Relaxed structures from a DFT study of Si (Fd-3m); in shear on (110) along [001]

They can include metastable forms, forms that only their symmetry keeps from distorting, and reference structures, such as a clean host or a free molecule. Many lattices were held, and may come from another functional.

The crystal (Si), relaxed in r2SCAN with its shear strain held at 1.4% and its other strains free:
{"group": "C2/m", "cell": {"a": 6.619, "b": 3.847, "c": 3.847, "beta": 124.73}, "sites": [["Si", "4i", 0.125, 0.5, 0.8738]]}

The crystal (Si), relaxed in r2SCAN with its shear strain held at 3.5% and its other strains free:
{"group": "C2/m", "cell": {"a": 6.552, "b": 3.847, "c": 3.85, "beta": 123.96}, "sites": [["Si", "4i", 0.1251, 0.5, 0.872]]}

The crystal (Si), relaxed in r2SCAN with its shear strain held at 7% and its other strains free:
{"group": "C2/m", "cell": {"a": 6.44, "b": 3.85, "c": 3.859, "beta": 122.71}, "sites": [["Si", "4i", 0.1253, 0.5, 0.8692]]}

The crystal (Si), relaxed in r2SCAN with its shear strain held at 10.5% and its other strains free:
{"group": "C2/m", "cell": {"a": 6.326, "b": 3.855, "c": 3.874, "beta": 121.53}, "sites": [["Si", "4i", 0.1258, 0.5, 0.8666]]}

The crystal (Si), relaxed in r2SCAN with its shear strain held at 14% and its other strains free:
{"group": "C2/m", "cell": {"a": 6.209, "b": 3.861, "c": 3.895, "beta": 120.47}, "sites": [["Si", "4i", 0.1265, 0.5, 0.8641]]}

The crystal (Si), relaxed in r2SCAN with its shear strain held at 17.5% and its other strains free:
{"group": "C2/m", "cell": {"a": 6.09, "b": 3.866, "c": 3.921, "beta": 119.48}, "sites": [["Si", "4i", 0.1273, 0.5, 0.8616]]}

The crystal (Si), relaxed in r2SCAN with its shear strain held at 21% and its other strains free:
{"group": "C2/m", "cell": {"a": 5.967, "b": 3.872, "c": 3.951, "beta": 118.61}, "sites": [["Si", "4i", 0.1283, 0.5, 0.859]]}

The crystal (Si), relaxed in r2SCAN with its shear strain held at 24.5% and its other strains free:
{"group": "C2/m", "cell": {"a": 5.845, "b": 3.874, "c": 3.985, "beta": 117.8}, "sites": [["Si", "4i", 0.1293, 0.5, 0.8562]]}

The crystal (Si), relaxed in r2SCAN with its shear strain held at 28% and its other strains free:
{"group": "C2/m", "cell": {"a": 5.736, "b": 3.87, "c": 4.037, "beta": 117.25}, "sites": [["Si", "4i", 0.1303, 0.5, 0.854]]}

The crystal (Si), relaxed in r2SCAN with its shear strain held at 35% and its other strains free:
{"group": "C2/m", "cell": {"a": 5.568, "b": 3.494, "c": 3.542, "beta": 113.23}, "sites": [["Si", "4i", 0.2357, 0.5, 0.7409]]}

The crystal (Si), relaxed in r2SCAN with its shear strain held at 33.25% and its other strains free:
{"group": "C2/m", "cell": {"a": 5.594, "b": 3.846, "c": 4.153, "beta": 116.99}, "sites": [["Si", "4i", 0.1307, 0.5, 0.851]]}

The crystal (Si), relaxed in r2SCAN with its shear strain held at 31.5% and its other strains free:
{"group": "C2/m", "cell": {"a": 5.641, "b": 3.852, "c": 4.111, "beta": 117.0}, "sites": [["Si", "4i", 0.1306, 0.5, 0.8519]]}

The crystal (Si), relaxed in PBEsol with its shear strain held at 1.4% and its other strains free:
{"group": "C2/m", "cell": {"a": 6.614, "b": 3.844, "c": 3.844, "beta": 124.73}, "sites": [["Si", "4i", 0.125, 0.5, 0.8737]]}

The crystal (Si), relaxed in PBEsol with its shear strain held at 3.5% and its other strains free:
{"group": "C2/m", "cell": {"a": 6.546, "b": 3.845, "c": 3.846, "beta": 123.95}, "sites": [["Si", "4i", 0.1251, 0.5, 0.8718]]}

The crystal (Si), relaxed in PBEsol with its shear strain held at 7% and its other strains free:
{"group": "C2/m", "cell": {"a": 6.433, "b": 3.847, "c": 3.854, "beta": 122.7}, "sites": [["Si", "4i", 0.1254, 0.5, 0.8686]]}

The crystal (Si), relaxed in PBEsol with its shear strain held at 10.5% and its other strains free:
{"group": "C2/m", "cell": {"a": 6.316, "b": 3.851, "c": 3.866, "beta": 121.51}, "sites": [["Si", "4i", 0.1259, 0.5, 0.8655]]}

The crystal (Si), relaxed in PBEsol with its shear strain held at 14% and its other strains free:
{"group": "C2/m", "cell": {"a": 6.196, "b": 3.855, "c": 3.882, "beta": 120.38}, "sites": [["Si", "4i", 0.1267, 0.5, 0.8624]]}

The crystal (Si), relaxed in PBEsol with its shear strain held at 17.5% and its other strains free:
{"group": "C2/m", "cell": {"a": 6.071, "b": 3.856, "c": 3.9, "beta": 119.32}, "sites": [["Si", "4i", 0.1276, 0.5, 0.8589]]}

The crystal (Si), relaxed in PBEsol with its shear strain held at 21% and its other strains free:
{"group": "C2/m", "cell": {"a": 5.942, "b": 3.858, "c": 3.919, "beta": 118.3}, "sites": [["Si", "4i", 0.1287, 0.5, 0.8554]]}

The crystal (Si), relaxed in PBEsol with its shear strain held at 24.5% and its other strains free:
{"group": "C2/m", "cell": {"a": 5.812, "b": 3.86, "c": 3.943, "beta": 117.39}, "sites": [["Si", "4i", 0.1301, 0.5, 0.8516]]}

The crystal (Si), relaxed in PBEsol with its shear strain held at 31.5% and its other strains free:
{"group": "C2/m", "cell": {"a": 5.55, "b": 3.842, "c": 3.995, "beta": 115.66}, "sites": [["Si", "4i", 0.1335, 0.5, 0.8424]]}

The crystal (Si), relaxed in PBEsol with its shear strain held at 28% and its other strains free:
{"group": "C2/m", "cell": {"a": 5.688, "b": 3.848, "c": 3.967, "beta": 116.43}, "sites": [["Si", "4i", 0.1316, 0.5, 0.8473]]}

The crystal (Si), relaxed in PBEsol with its shear strain held at 29.75% and its other strains free:
{"group": "C2/m", "cell": {"a": 5.627, "b": 3.839, "c": 3.984, "beta": 116.02}, "sites": [["Si", "4i", 0.1324, 0.5, 0.8452]]}

The crystal (Si), relaxed in RPBE with its shear strain held at 1.4% and its other strains free:
{"group": "C2/m", "cell": {"a": 6.689, "b": 3.888, "c": 3.888, "beta": 124.73}, "sites": [["Si", "4i", 0.125, 0.5, 0.8738]]}

The crystal (Si), relaxed in RPBE with its shear strain held at 3.5% and its other strains free:
{"group": "C2/m", "cell": {"a": 6.621, "b": 3.889, "c": 3.89, "beta": 123.96}, "sites": [["Si", "4i", 0.1251, 0.5, 0.8721]]}

The crystal (Si), relaxed in RPBE with its shear strain held at 7% and its other strains free:
{"group": "C2/m", "cell": {"a": 6.508, "b": 3.892, "c": 3.9, "beta": 122.72}, "sites": [["Si", "4i", 0.1254, 0.5, 0.8694]]}

The crystal (Si), relaxed in RPBE with its shear strain held at 10.5% and its other strains free:
{"group": "C2/m", "cell": {"a": 6.392, "b": 3.896, "c": 3.916, "beta": 121.55}, "sites": [["Si", "4i", 0.1258, 0.5, 0.8669]]}

The crystal (Si), relaxed in RPBE with its shear strain held at 14% and its other strains free:
{"group": "C2/m", "cell": {"a": 6.276, "b": 3.903, "c": 3.938, "beta": 120.48}, "sites": [["Si", "4i", 0.1265, 0.5, 0.8646]]}

The crystal (Si), relaxed in RPBE with its shear strain held at 17.5% and its other strains free:
{"group": "C2/m", "cell": {"a": 6.155, "b": 3.91, "c": 3.965, "beta": 119.52}, "sites": [["Si", "4i", 0.1273, 0.5, 0.8621]]}

The crystal (Si), relaxed in RPBE with its shear strain held at 21% and its other strains free:
{"group": "C2/m", "cell": {"a": 6.03, "b": 3.916, "c": 3.994, "beta": 118.63}, "sites": [["Si", "4i", 0.1283, 0.5, 0.8595]]}

The crystal (Si), relaxed in RPBE with its shear strain held at 24.5% and its other strains free:
{"group": "C2/m", "cell": {"a": 5.905, "b": 3.921, "c": 4.027, "beta": 117.81}, "sites": [["Si", "4i", 0.1296, 0.5, 0.8566]]}

The crystal (Si), relaxed in RPBE with its shear strain held at 31.5% and its other strains free:
{"group": "C2/m", "cell": {"a": 5.69, "b": 3.901, "c": 4.151, "beta": 117.04}, "sites": [["Si", "4i", 0.1312, 0.5, 0.8514]]}

The crystal (Si), relaxed in RPBE with its shear strain held at 35% and its other strains free:
{"group": "C2/m", "cell": {"a": 5.544, "b": 3.885, "c": 4.245, "beta": 117.79}, "sites": [["Si", "4i", 0.13, 0.5, 0.8458]]}

The crystal (Si), relaxed in RPBE with its shear strain held at 28% and its other strains free:
{"group": "C2/m", "cell": {"a": 5.796, "b": 3.917, "c": 4.087, "beta": 117.36}, "sites": [["Si", "4i", 0.1305, 0.5, 0.8545]]}
